Relaxed crystal structures

Zr5Pb3Sb (P63/mcm), relaxed in r2SCAN:
{"group": "P6_3/mcm", "cell": {"a": 8.908, "c": 6.055}, "sites": [["Zr", "4d", "1/3", "2/3", 0], ["Zr", "6g", 0.2774, 0, 0.25], ["Pb", "6g", 0.6117, 0, 0.25], ["Sb", "2b", 0, 0, 0]]}

Mg5Hg3Sb (P63/mcm), relaxed in r2SCAN:
{"group": "P6_3/mcm", "cell": {"a": 8.62, "c": 6.155}, "sites": [["Mg", "4d", "1/3", "2/3", 0], ["Mg", "6g", 0.2971, 0, 0.25], ["Hg", "6g", 0.6177, 0, 0.25], ["Sb", "2b", 0, 0, 0]]}

Na3Hg5Sb (P63/mcm), relaxed in r2SCAN:
{"group": "P6_3/mcm", "cell": {"a": 9.025, "c": 6.474}, "sites": [["Hg", "4d", "1/3", "2/3", 0], ["Na", "6g", 0.319, 0, 0.25], ["Hg", "6g", 0.6507, 0, 0.25], ["Sb", "2b", 0, 0, 0]]}

Na3Tl5Sb (P63/mcm), relaxed in r2SCAN:
{"group": "P6_3/mcm", "cell": {"a": 9.437, "c": 6.551}, "sites": [["Tl", "4d", "1/3", "2/3", 0], ["Na", "6g", 0.295, 0, 0.25], ["Tl", "6g", 0.6353, 0, 0.25], ["Sb", "2b", 0, 0, 0]]}

Na3Hg3Pb2Sb (P63/mcm), relaxed in r2SCAN:
{"group": "P6_3/mcm", "cell": {"a": 9.191, "c": 6.537}, "sites": [["Pb", "4d", "1/3", "2/3", 0], ["Na", "6g", 0.2977, 0, 0.25], ["Hg", "6g", 0.6311, 0, 0.25], ["Sb", "2b", 0, 0, 0]]}

Ca2Mg3Hg3Sb (P63/mcm), relaxed in r2SCAN:
{"group": "P6_3/mcm", "cell": {"a": 8.159, "c": 8.352}, "sites": [["Ca", "4d", "1/3", "2/3", 0], ["Mg", "6g", 0.2452, 0, 0.25], ["Hg", "6g", 0.5916, 0, 0.25], ["Sb", "2b", 0, 0, 0]]}

Ca2Mg3Hg3 (P63/mcm), no spin, relaxed in r2SCAN:
{"group": "P6_3/mcm", "cell": {"a": 8.204, "c": 7.377}, "sites": [["Ca", "4d", "1/3", "2/3", 0], ["Mg", "6g", 0.2418, 0, 0.25], ["Hg", "6g", 0.6037, 0, 0.25]]}

Na5Pb3Sb (P63/mcm), relaxed in r2SCAN:
{"group": "P6_3/mcm", "cell": {"a": 9.53, "c": 6.469}, "sites": [["Na", "4d", "1/3", "2/3", 0], ["Na", "6g", 0.2891, 0, 0.25], ["Pb", "6g", 0.629, 0, 0.25], ["Sb", "2b", 0, 0, 0]]}

Li3Tl5Sb (P63/mcm), relaxed in r2SCAN:
{"group": "P6_3/mcm", "cell": {"a": 8.965, "c": 6.563}, "sites": [["Tl", "4d", "1/3", "2/3", 0], ["Li", "6g", 0.2754, 0, 0.25], ["Tl", "6g", 0.6339, 0, 0.25], ["Sb", "2b", 0, 0, 0]]}

Mg5Ag3Sb (P63/mcm), relaxed in r2SCAN:
{"group": "P6_3/mcm", "cell": {"a": 8.393, "c": 5.997}, "sites": [["Mg", "4d", "1/3", "2/3", 0], ["Mg", "6g", 0.3179, 0, 0.25], ["Ag", "6g", 0.6367, 0, 0.25], ["Sb", "2b", 0, 0, 0]]}

Mg6AuSb2 (P63/mcm), relaxed in r2SCAN:
{"group": "P6_3/mcm", "cell": {"a": 8.954, "c": 6.075}, "sites": [["Sb", "4d", "1/3", "2/3", 0], ["Mg", "6g", 0.2491, 0, 0.25], ["Mg", "6g", 0.5937, 0, 0.25], ["Au", "2b", 0, 0, 0]]}

Ca3Tl5Sb (P63/mcm), relaxed in r2SCAN:
{"group": "P6_3/mcm", "cell": {"a": 9.73, "c": 6.547}, "sites": [["Tl", "4d", "1/3", "2/3", 0], ["Ca", "6g", 0.2718, 0, 0.25], ["Tl", "6g", 0.6057, 0, 0.25], ["Sb", "2b", 0, 0, 0]]}

Mg5Hg3Sb (P63/mcm), relaxed in PBEsol:
{"group": "P6_3/mcm", "cell": {"a": 8.577, "c": 6.121}, "sites": [["Mg", "4d", "1/3", "2/3", 0], ["Mg", "6g", 0.3017, 0, 0.25], ["Hg", "6g", 0.6242, 0, 0.25], ["Sb", "2b", 0, 0, 0]]}
